Relaxed structures from a DFT study of Sr in place of Pb at the head-to-tail 90° domain wall on (101) in tetragonal PbTiO3

They can include metastable forms and reference structures, such as a clean host or a free molecule. Learned potentials proposed many of the starting structures, and made any amorphous part.

The defect with the wall at one place (O156Pb51SrTi52), relaxed in r2SCAN+rVV10:
260
Lattice="5.7218 7.7498 0 -5.7218 7.7498 0 3.3436 -0.0001 37.0891" pbc="T T T"
O -4.178 5.813 0.397
O 1.543 5.813 0.397
O -4.178 9.688 0.397
O 1.543 9.688 0.397
O -1.307 1.938 0.455
O -1.307 5.813 0.455
O -1.307 9.688 0.455
O -1.307 13.563 0.455
O 0.143 3.876 1.823
O 0.143 7.75 1.823
O 5.865 7.75 1.823
O 0.143 11.625 1.823
Ti -0.048 1.938 2.083
Ti -0.048 5.813 2.082
Ti -0.048 9.688 2.083
Ti -0.048 13.563 2.083
Pb 2.713 3.876 2.214
Pb -3.009 7.751 2.214
Pb 2.713 7.75 2.214
Pb 2.713 11.625 2.214
O 1.492 1.938 3.259
O -1.369 5.813 3.273
O 1.491 5.813 3.259
O 4.353 5.813 3.273
O -1.369 9.688 3.273
O 1.491 9.688 3.259
O 4.353 9.688 3.273
O 1.492 13.563 3.259
O 2.807 3.876 4.677
O -2.915 7.75 4.677
O 2.807 7.75 4.677
O 2.807 11.625 4.677
Ti -3.164 5.813 4.947
Ti 2.557 5.813 4.947
Ti -3.164 9.688 4.947
Ti 2.557 9.688 4.947
Pb -0.421 3.875 5.061
Pb -0.421 7.75 5.061
Pb 5.301 7.75 5.061
Pb -0.421 11.626 5.061
O 1.247 1.938 6.123
O -1.606 5.813 6.12
O 1.247 5.813 6.124
O 4.116 5.813 6.12
O -1.606 9.688 6.12
O 1.247 9.688 6.124
O 4.116 9.688 6.12
O 1.247 13.563 6.123
O -0.302 3.876 7.544
O -0.302 7.75 7.544
O 5.42 7.75 7.545
O -0.302 11.625 7.544
Ti -0.559 1.938 7.809
Ti -0.559 5.813 7.809
Ti -0.559 9.688 7.809
Ti -0.559 13.563 7.809
Pb 2.183 3.876 7.928
Pb -3.539 7.75 7.927
Pb 2.182 7.75 7.929
Pb 2.183 11.625 7.928
O 1.01 1.939 8.976
O -1.866 5.812 8.989
O 1.009 5.813 8.977
O 3.857 5.813 8.991
O -1.866 9.688 8.989
O 1.009 9.688 8.977
O 3.857 9.688 8.991
O 1.01 13.562 8.976
O 2.306 3.876 10.406
O -3.418 7.75 10.404
O 2.305 7.75 10.406
O 2.305 11.625 10.406
Ti 2.054 1.938 10.668
Ti 2.054 5.813 10.671
Ti 2.054 9.688 10.671
Ti 2.054 13.563 10.669
Pb -0.931 3.874 10.789
Pb -0.931 7.75 10.789
Pb 4.791 7.75 10.791
Pb -0.931 11.626 10.789
O 0.737 1.939 11.843
O -2.107 5.814 11.843
O 0.737 5.814 11.846
O 3.614 5.814 11.848
O -2.107 9.687 11.843
O 0.737 9.686 11.846
O 3.614 9.686 11.848
O 0.737 13.562 11.843
O -0.803 3.875 13.26
O -0.8 7.75 13.262
O 4.921 7.75 13.266
O -0.803 11.626 13.26
Ti -1.02 5.811 13.537
Ti 4.701 5.813 13.54
Ti -1.02 9.69 13.537
Ti 4.701 9.688 13.541
Pb 1.718 3.87 13.621
Pb -4 7.751 13.622
Pb 1.71 7.751 13.626
Pb 1.718 11.631 13.621
O 0.529 1.944 14.671
O -2.354 5.812 14.725
O 0.526 5.812 14.678
O 3.373 5.812 14.739
O -2.354 9.689 14.725
O 0.527 9.689 14.678
O 3.374 9.688 14.74
O 0.529 13.556 14.671
O 1.883 3.876 16.096
O -3.847 7.75 16.079
O 1.878 7.75 16.113
O 1.884 11.625 16.096
Ti 1.915 5.809 16.343
Ti 1.915 9.692 16.343
Ti 1.906 1.937 16.356
Ti 1.906 13.564 16.356
Pb -0.931 3.876 16.485
Pb -0.966 7.751 16.468
Pb 4.799 7.751 16.473
Pb -0.931 11.626 16.485
O 0.435 1.938 17.518
O -2.404 5.827 17.517
O 0.463 5.839 17.541
O -2.404 9.674 17.517
O 0.463 9.661 17.541
O 0.435 13.563 17.518
O 3.287 5.853 17.55
O 3.286 9.648 17.55
O -0.929 3.878 18.91
O -0.89 7.75 18.916
O 4.789 7.751 18.917
O -0.929 11.623 18.91
Ti -0.722 5.809 19.194
Ti 4.981 5.831 19.205
Sr 2.14 7.751 19.179
Ti -0.722 9.692 19.194
Ti 4.981 9.67 19.205
Pb 2.243 3.87 19.321
Pb -3.488 7.751 19.328
Pb 2.243 11.632 19.321
O 0.626 5.845 20.34
O 0.627 9.656 20.34
O 0.597 1.924 20.368
O -2.256 5.82 20.371
O 3.458 5.802 20.365
O -2.255 9.681 20.371
O 3.459 9.699 20.366
O 0.597 13.577 20.368
O 2.129 3.872 21.774
O -3.583 7.751 21.786
O 2.136 7.751 21.792
O 2.129 11.629 21.774
Ti 2.393 5.835 22.031
Ti 2.393 9.666 22.031
Ti 2.387 1.942 22.056
Ti 2.387 13.559 22.056
Pb -0.353 3.871 22.176
Pb -0.354 7.751 22.174
Pb 5.361 7.75 22.172
Pb -0.353 11.63 22.176
O 0.824 1.939 23.222
O -2.03 5.808 23.237
O 0.817 5.808 23.211
O 3.693 5.817 23.224
O -2.03 9.693 23.237
O 0.817 9.693 23.211
O 3.693 9.684 23.224
O 0.824 13.562 23.223
O -0.479 3.873 24.644
O -0.477 7.751 24.643
O 5.246 7.751 24.648
O -0.479 11.628 24.644
Ti -0.221 5.812 24.904
Ti 5.501 5.815 24.914
Ti -0.221 9.689 24.904
Ti 5.501 9.686 24.914
Pb 2.756 3.88 25.027
Pb -2.964 7.751 25.034
Pb 2.754 7.75 25.026
Pb 2.756 11.621 25.027
O 1.086 1.939 26.091
O -1.786 5.812 26.081
O 1.087 5.812 26.083
O 3.935 5.814 26.081
O -1.786 9.689 26.081
O 1.087 9.689 26.084
O 3.935 9.687 26.081
O 1.087 13.563 26.092
O 2.634 3.877 27.507
O -3.087 7.751 27.508
O 2.632 7.75 27.507
O 2.634 11.624 27.507
Ti 2.892 1.94 27.77
Ti 2.891 5.814 27.771
Ti 2.891 9.687 27.771
Ti 2.892 13.562 27.77
Pb 0.148 3.876 27.892
Pb 0.147 7.75 27.89
Pb 5.871 7.751 27.895
Pb 0.148 11.625 27.892
O 1.324 1.939 28.942
O 1.323 5.813 28.94
O 1.323 9.688 28.941
O 1.324 13.562 28.942
O -1.524 5.812 28.951
O 4.197 5.814 28.951
O -1.524 9.689 28.951
O 4.197 9.687 28.951
O 0.024 3.876 30.369
O 0.024 7.75 30.367
O 5.747 7.751 30.369
O 0.025 11.625 30.369
Ti 0.28 5.813 30.633
Ti 6.003 5.813 30.633
Ti 0.28 9.688 30.633
Ti 6.003 9.688 30.633
Pb 3.261 3.876 30.752
Pb -2.461 7.75 30.751
Pb 3.261 7.751 30.752
Pb 3.261 11.625 30.751
O 1.591 1.939 31.811
O -1.287 5.813 31.803
O 1.59 5.813 31.81
O 4.436 5.813 31.804
O -1.286 9.688 31.803
O 1.59 9.688 31.81
O 4.435 9.688 31.804
O 1.591 13.562 31.811
O 3.135 3.876 33.23
O -2.587 7.75 33.229
O 3.135 7.75 33.23
O 3.134 11.625 33.229
Ti 3.377 1.938 33.495
Ti 3.378 5.813 33.495
Ti 3.378 9.688 33.495
Ti 3.377 13.563 33.495
Pb 0.642 3.876 33.607
Pb 0.642 7.75 33.606
Pb 6.364 7.75 33.607
Pb 0.642 11.625 33.606
O 1.816 1.938 34.66
O -1.028 5.813 34.676
O 1.816 5.813 34.66
O 4.694 5.813 34.676
O -1.028 9.688 34.676
O 1.816 9.688 34.66
O 4.694 9.688 34.676
O 1.816 13.563 34.66
O 0.498 3.875 36.072
O 0.498 7.75 36.072
O 6.22 7.75 36.072
O 0.498 11.625 36.072
Pb 3.652 3.875 36.438
Ti 0.675 5.813 36.352
Ti 6.397 5.813 36.352
Pb -2.069 7.75 36.438
Pb 3.652 7.751 36.438
Ti 0.675 9.688 36.352
Ti 6.397 9.688 36.352
Pb 3.652 11.626 36.438

The defect with the wall at one place (O156Pb51SrTi52), relaxed in r2SCAN+rVV10:
260
Lattice="5.7218 7.7498 0 -5.7218 7.7498 0 3.1135 -0.0001 37.0891" pbc="T T T"
O 1.329 1.938 0.396
O 1.329 5.813 0.396
O 1.329 9.688 0.396
O 1.329 13.563 0.396
O -1.522 5.813 0.453
O 4.2 5.813 0.453
O -1.522 9.688 0.453
O 4.2 9.688 0.453
O -0.072 3.876 1.821
O -0.072 7.751 1.821
O 5.65 7.751 1.821
O -0.072 11.626 1.821
Ti -0.265 1.938 2.078
Ti -0.265 5.813 2.078
Ti -0.265 9.688 2.079
Ti -0.265 13.563 2.078
Pb 2.496 3.876 2.209
Pb -3.226 7.751 2.209
Pb 2.496 7.751 2.209
Pb 2.496 11.626 2.209
O 1.276 1.938 3.256
O -1.584 5.813 3.271
O 1.276 5.813 3.257
O 4.138 5.813 3.271
O -1.584 9.688 3.271
O 1.276 9.688 3.257
O 4.138 9.688 3.271
O 1.276 13.563 3.256
O 2.591 3.876 4.675
O -3.131 7.751 4.675
O 2.591 7.751 4.675
O 2.591 11.625 4.675
Ti -3.382 5.813 4.943
Ti 2.34 5.813 4.943
Ti -3.382 9.688 4.943
Ti 2.34 9.688 4.943
Pb -0.638 3.876 5.055
Pb -0.638 7.751 5.055
Pb 5.083 7.75 5.055
Pb -0.638 11.626 5.055
O 1.032 1.938 6.122
O -1.822 5.813 6.116
O 1.032 5.813 6.122
O 3.9 5.813 6.117
O -1.822 9.688 6.117
O 1.032 9.688 6.122
O 3.9 9.688 6.117
O 1.032 13.563 6.122
O -0.517 3.876 7.542
O -0.518 7.75 7.542
O 5.205 7.751 7.542
O -0.518 11.626 7.542
Ti -0.777 1.938 7.803
Ti -0.777 5.813 7.803
Ti 4.945 5.813 7.803
Ti -0.777 9.688 7.803
Pb 1.966 3.876 7.923
Pb -3.756 7.75 7.922
Pb 1.966 7.75 7.924
Pb 1.966 11.625 7.923
O 0.793 1.939 8.974
O -2.082 5.812 8.985
O 0.792 5.813 8.976
O 3.641 5.814 8.987
O -2.082 9.688 8.985
O 0.792 9.688 8.976
O 3.641 9.688 8.987
O 0.793 13.562 8.974
O 2.091 3.876 10.404
O -3.632 7.75 10.401
O 2.091 7.75 10.404
O 2.091 11.625 10.404
Ti 1.835 1.938 10.664
Ti 1.834 5.813 10.666
Ti 1.834 9.688 10.666
Ti 1.835 13.563 10.664
Pb -1.147 3.874 10.782
Pb -1.146 7.75 10.781
Pb 4.575 7.75 10.785
Pb -1.147 11.627 10.782
O 0.524 1.939 11.842
O -2.32 5.814 11.835
O 0.524 5.815 11.845
O 3.4 5.814 11.841
O -2.32 9.687 11.835
O 0.524 9.686 11.845
O 3.4 9.687 11.841
O 0.524 13.562 11.842
O -1.019 3.875 13.26
O -1.016 7.75 13.26
O 4.702 7.75 13.267
O -1.019 11.626 13.26
Ti -1.256 5.812 13.524
Ti 4.464 5.812 13.53
Ti -1.256 9.689 13.524
Ti 4.464 9.689 13.53
Pb 1.481 3.868 13.631
Pb -4.238 7.75 13.631
Pb 1.476 7.75 13.634
Pb 1.481 11.633 13.631
O 0.305 1.944 14.686
O -2.578 5.811 14.702
O 0.303 5.814 14.692
O 3.147 5.811 14.718
O -2.578 9.69 14.702
O 0.303 9.687 14.692
O 3.147 9.69 14.718
O 0.305 13.556 14.686
O 1.637 3.876 16.106
O -4.098 7.75 16.088
O 1.634 7.75 16.123
O 1.636 11.625 16.106
Ti 1.476 1.935 16.377
Ti 1.486 5.807 16.363
Ti 1.486 9.693 16.363
Ti 1.476 13.566 16.377
Pb 4.234 3.879 16.476
Pb -1.491 7.75 16.463
Pb 4.261 7.751 16.463
Pb 4.234 11.622 16.477
O -2.738 5.824 17.508
O 2.962 5.842 17.534
O -2.738 9.676 17.508
O 2.962 9.659 17.534
O 0.098 1.933 17.554
O 0.139 5.857 17.583
O 0.139 9.643 17.583
O 0.098 13.568 17.554
O 4.387 3.871 18.919
O -1.303 7.75 18.93
O 4.368 7.75 18.926
O 4.387 11.63 18.919
Ti -1.156 5.809 19.198
Ti 4.544 5.829 19.203
Sr 1.701 7.75 19.18
Ti -1.156 9.692 19.198
Ti 4.544 9.672 19.203
Pb 1.799 3.866 19.334
Pb -3.928 7.75 19.338
Pb 1.799 11.634 19.334
O 3.036 1.932 20.373
O 0.19 5.84 20.359
O 3.024 5.801 20.362
O 5.885 5.828 20.377
O 0.19 9.661 20.359
O 3.024 9.7 20.362
O 5.885 9.672 20.377
O 3.036 13.569 20.373
O 1.695 3.871 21.775
O 1.702 7.75 21.791
O 7.429 7.75 21.787
O 1.695 11.63 21.776
Ti 1.956 5.836 22.031
Ti 1.956 9.665 22.031
Ti 1.952 1.942 22.06
Ti 1.952 13.559 22.06
Pb -0.787 3.871 22.172
Pb -0.786 7.75 22.169
Pb 4.928 7.751 22.167
Pb -0.787 11.629 22.172
O 3.258 1.943 23.239
O 0.386 5.808 23.216
O 3.258 5.818 23.222
O 6.114 5.814 23.227
O 0.386 9.693 23.216
O 3.258 9.683 23.222
O 6.114 9.687 23.227
O 3.258 13.558 23.239
O 4.806 3.879 24.647
O -0.913 7.75 24.647
O 4.806 11.622 24.647
O 4.808 7.75 24.651
Ti -0.656 5.812 24.905
Ti 5.065 5.815 24.915
Ti -0.656 9.689 24.905
Ti 5.065 9.686 24.915
Pb 2.322 3.881 25.027
Pb -3.398 7.751 25.034
Pb 2.32 7.75 25.024
Pb 2.322 11.62 25.027
O 3.498 1.939 26.082
O 0.649 5.812 26.087
O 3.497 5.814 26.082
O 6.371 5.813 26.095
O 0.649 9.689 26.087
O 3.497 9.687 26.082
O 6.371 9.688 26.095
O 3.498 13.562 26.082
O 2.195 3.877 27.509
O 2.194 7.75 27.508
O 7.918 7.75 27.51
O 2.195 11.624 27.509
Ti 2.454 1.94 27.769
Ti 2.452 5.814 27.77
Ti 2.452 9.687 27.77
Ti 2.454 13.561 27.769
Pb -0.29 3.876 27.89
Pb -0.291 7.75 27.887
Pb 5.433 7.751 27.893
Pb -0.29 11.625 27.89
O 0.884 5.813 28.941
O 6.607 5.813 28.943
O 0.884 9.688 28.941
O 6.607 9.688 28.943
O 3.759 1.939 28.951
O 3.758 5.814 28.951
O 3.758 9.687 28.951
O 3.759 13.562 28.951
O 5.305 3.876 30.369
O -0.417 7.75 30.368
O 5.306 7.751 30.37
O 5.305 11.626 30.369
Ti -0.161 5.813 30.631
Ti 5.562 5.813 30.631
Ti -0.161 9.688 30.631
Ti 5.562 9.688 30.631
Pb 2.821 3.876 30.748
Pb -2.901 7.75 30.747
Pb 2.821 7.751 30.749
Pb 2.821 11.625 30.748
O 3.994 1.938 31.803
O 1.149 5.814 31.81
O 3.994 5.813 31.804
O 6.871 5.813 31.811
O 1.149 9.688 31.81
O 3.994 9.688 31.804
O 6.871 9.689 31.811
O 3.994 13.563 31.803
O 2.692 3.876 33.229
O 2.692 7.751 33.229
O 8.413 7.751 33.229
O 2.692 11.625 33.229
Ti 2.935 1.938 33.492
Ti 2.935 5.813 33.492
Ti 2.935 9.688 33.492
Ti 2.935 13.563 33.492
Pb 0.201 3.876 33.602
Pb 0.201 7.751 33.602
Pb 5.922 7.751 33.603
Pb 0.201 11.625 33.602
O 4.25 1.938 34.675
O 1.373 5.813 34.659
O 4.25 5.813 34.676
O 7.095 5.813 34.659
O 1.373 9.688 34.659
O 4.25 9.688 34.676
O 7.095 9.688 34.659
O 4.25 13.563 34.675
O 5.775 3.876 36.07
O 0.053 7.751 36.07
O 5.775 7.751 36.07
O 5.775 11.626 36.07
Ti 0.231 5.813 36.348
Ti 5.953 5.813 36.348
Ti 0.231 9.688 36.348
Ti 5.953 9.688 36.348
Pb 3.209 3.876 36.433
Pb -2.513 7.751 36.433
Pb 3.209 7.751 36.433
Pb 3.209 11.626 36.433

The defect with the wall at one place (O156Pb51SrTi52), relaxed in r2SCAN+rVV10:
260
Lattice="5.7218 7.7498 0 -5.7218 7.7498 0 2.6089 -0.0001 37.0891" pbc="T T T"
O 1.328 1.938 0.392
O -1.522 5.813 0.45
O 1.328 5.813 0.392
O 4.2 5.813 0.45
O -1.522 9.688 0.45
O 1.328 9.688 0.392
O 4.2 9.688 0.45
O 1.328 13.563 0.392
O -0.07 3.876 1.817
O -0.071 7.751 1.817
O 5.651 7.751 1.817
O -0.07 11.626 1.817
Ti -0.264 1.938 2.075
Ti -0.264 5.813 2.075
Ti -0.264 9.688 2.075
Ti -0.263 13.563 2.075
Pb 2.496 3.876 2.205
Pb -3.226 7.751 2.205
Pb 2.495 7.751 2.205
Pb 2.496 11.626 2.205
O 1.278 1.938 3.252
O -1.583 5.813 3.267
O 1.278 5.813 3.253
O 4.14 5.813 3.268
O -1.582 9.688 3.268
O 1.278 9.688 3.253
O 4.14 9.688 3.268
O 1.278 13.563 3.252
O 2.596 3.876 4.67
O -3.126 7.751 4.67
O 2.596 7.751 4.67
O 2.596 11.626 4.67
Ti -3.375 5.813 4.938
Ti 2.346 5.813 4.939
Ti -3.375 9.688 4.938
Ti 2.346 9.688 4.939
Pb 5.09 7.751 5.05
Pb -0.632 3.876 5.05
Pb -0.632 7.751 5.05
Pb -0.632 11.626 5.05
O 1.039 1.938 6.117
O -1.815 5.813 6.111
O 1.039 5.813 6.118
O 3.907 5.813 6.112
O -1.815 9.688 6.111
O 1.039 9.688 6.118
O 3.907 9.688 6.112
O 1.039 13.563 6.117
O -0.507 3.876 7.536
O -0.508 7.751 7.536
O 5.215 7.751 7.536
O -0.507 11.626 7.536
Ti -0.765 1.938 7.797
Ti -0.765 5.813 7.797
Ti -0.765 9.688 7.797
Ti -0.765 13.563 7.797
Pb 1.978 3.876 7.918
Pb -3.743 7.751 7.917
Pb 1.978 7.751 7.919
Pb 1.978 11.625 7.918
O 0.804 1.939 8.969
O -2.071 5.813 8.978
O 0.803 5.814 8.971
O 3.653 5.813 8.98
O -2.071 9.688 8.978
O 0.803 9.687 8.971
O 3.652 9.688 8.98
O 0.804 13.563 8.969
O 2.106 3.876 10.397
O -3.616 7.751 10.395
O 2.107 7.751 10.398
O 2.106 11.625 10.397
Ti 1.849 1.938 10.656
Ti 1.849 5.813 10.659
Ti 1.849 9.688 10.659
Ti 1.849 13.563 10.656
Pb -1.13 3.873 10.777
Pb -1.13 7.751 10.775
Pb 4.592 7.75 10.78
Pb -1.13 11.628 10.777
O 0.544 1.939 11.838
O -2.304 5.813 11.827
O 0.545 5.816 11.842
O 3.417 5.813 11.831
O -2.304 9.689 11.827
O 0.545 9.685 11.843
O 3.417 9.688 11.831
O 0.544 13.562 11.838
O -1.004 3.876 13.255
O -1.005 7.75 13.254
O 4.715 7.751 13.259
O -1.004 11.625 13.256
Ti -1.263 5.812 13.516
Ti 4.459 5.812 13.523
Ti -1.263 9.689 13.516
Ti 4.459 9.689 13.523
Pb 1.478 3.868 13.635
Pb -4.242 7.75 13.635
Pb 1.475 7.751 13.635
Pb 1.478 11.633 13.635
O 0.307 1.941 14.69
O -2.575 5.809 14.689
O 0.302 5.817 14.697
O 3.149 5.813 14.702
O -2.575 9.692 14.69
O 0.302 9.684 14.697
O 3.149 9.688 14.702
O 0.307 13.561 14.69
O 1.609 3.876 16.122
O -4.113 7.751 16.107
O 1.615 7.75 16.145
O 1.609 11.626 16.122
Ti 1.369 1.934 16.385
Ti 1.369 5.809 16.37
Ti 1.369 9.692 16.371
Ti 1.369 13.567 16.385
Pb -1.629 3.883 16.502
Pb -1.625 7.751 16.492
Pb 4.124 7.75 16.481
Pb -1.629 11.618 16.502
O -2.784 5.817 17.533
O -2.784 9.684 17.533
O 0.049 1.924 17.562
O 2.919 5.834 17.551
O 0.09 5.859 17.593
O 0.089 9.642 17.593
O 2.918 9.667 17.551
O 0.049 13.577 17.562
O -1.472 3.874 18.945
O 4.2 7.751 18.95
O -1.472 11.627 18.945
O -1.462 7.75 18.958
Ti 4.074 5.807 19.232
Sr 1.205 7.75 19.198
Ti 4.074 9.693 19.231
Pb 1.095 3.867 19.331
Ti -1.627 5.831 19.251
Pb 6.829 7.75 19.34
Ti -1.627 9.671 19.251
Pb 1.096 11.634 19.332
O 2.715 1.925 20.426
O -0.144 5.796 20.38
O 2.682 5.844 20.388
O 5.577 5.824 20.373
O -0.143 9.705 20.38
O 2.682 9.658 20.388
O 5.577 9.677 20.373
O 2.715 13.576 20.426
O 1.27 3.871 21.781
O 1.25 7.75 21.798
O 6.985 7.75 21.797
O 1.27 11.63 21.781
Ti 1.424 5.83 22.033
Ti 1.424 9.669 22.033
Ti 1.437 1.941 22.057
Ti 1.437 13.559 22.057
Pb 4.379 3.87 22.184
Pb -1.323 7.75 22.164
Pb 4.381 7.749 22.183
Pb 4.379 11.629 22.184
O 2.77 1.943 23.242
O -0.098 5.804 23.225
O 2.766 5.816 23.217
O 5.63 5.811 23.233
O -0.099 9.697 23.225
O 2.766 9.684 23.217
O 5.63 9.69 23.233
O 2.77 13.558 23.242
O 4.298 3.878 24.642
O -1.417 7.75 24.638
O 4.301 7.75 24.639
O 4.298 11.623 24.642
Ti -1.179 5.814 24.907
Ti 4.548 5.812 24.91
Ti -1.179 9.686 24.907
Ti 4.547 9.688 24.91
Pb 1.798 3.881 25.017
Pb 1.799 7.75 25.014
Pb -3.922 7.75 25.02
Pb 1.798 11.619 25.017
O 2.987 1.937 26.081
O 0.132 5.812 26.086
O 2.984 5.815 26.077
O 5.855 5.813 26.091
O 0.132 9.688 26.086
O 2.984 9.685 26.077
O 5.854 9.687 26.091
O 2.986 13.564 26.081
O 1.68 3.876 27.503
O 1.678 7.75 27.503
O 7.401 7.75 27.505
O 1.68 11.624 27.503
Ti 1.936 1.939 27.765
Ti 1.936 5.814 27.765
Ti 1.936 9.687 27.765
Ti 1.936 13.562 27.765
Pb -0.807 3.876 27.887
Pb -0.807 7.75 27.886
Pb 4.916 7.75 27.888
Pb -0.807 11.624 27.887
O 3.242 1.939 28.948
O 0.369 5.812 28.938
O 3.242 5.813 28.946
O 6.091 5.812 28.939
O 0.369 9.688 28.938
O 3.242 9.687 28.946
O 6.091 9.689 28.939
O 3.242 13.562 28.948
O 4.791 3.875 30.366
O -0.93 7.75 30.365
O 4.792 7.75 30.366
O 4.791 11.625 30.366
Ti -0.673 5.813 30.628
Ti 5.049 5.813 30.628
Ti -0.673 9.688 30.628
Ti 5.049 9.688 30.628
Pb 2.308 3.876 30.744
Pb -3.414 7.75 30.744
Pb 2.308 7.751 30.744
Pb 2.308 11.625 30.744
O 3.481 1.938 31.799
O 0.636 5.813 31.807
O 3.481 5.813 31.799
O 6.358 5.813 31.807
O 0.636 9.687 31.807
O 3.481 9.688 31.799
O 6.358 9.688 31.808
O 3.481 13.563 31.799
O 2.182 3.876 33.226
O 2.181 7.75 33.226
O 7.903 7.75 33.226
O 2.181 11.625 33.226
Ti 2.426 1.938 33.489
Ti 2.426 5.813 33.489
Ti 2.426 9.688 33.489
Ti 2.426 13.563 33.489
Pb -0.309 3.876 33.6
Pb -0.309 7.75 33.599
Pb 5.413 7.751 33.6
Pb -0.309 11.625 33.6
O 3.742 1.938 34.672
O 0.864 5.813 34.656
O 3.742 5.813 34.672
O 6.586 5.813 34.656
O 0.864 9.688 34.656
O 3.742 9.688 34.672
O 6.586 9.688 34.656
O 3.742 13.563 34.672
O 5.269 3.876 36.067
O -0.453 7.75 36.067
O 5.269 7.75 36.067
O 5.269 11.625 36.067
Ti -0.275 5.813 36.346
Ti 5.447 5.813 36.346
Ti -0.275 9.688 36.346
Ti 5.447 9.688 36.346
Pb 2.703 3.875 36.429
Pb -3.019 7.75 36.429
Pb 2.702 7.751 36.429
Pb 2.702 11.626 36.429
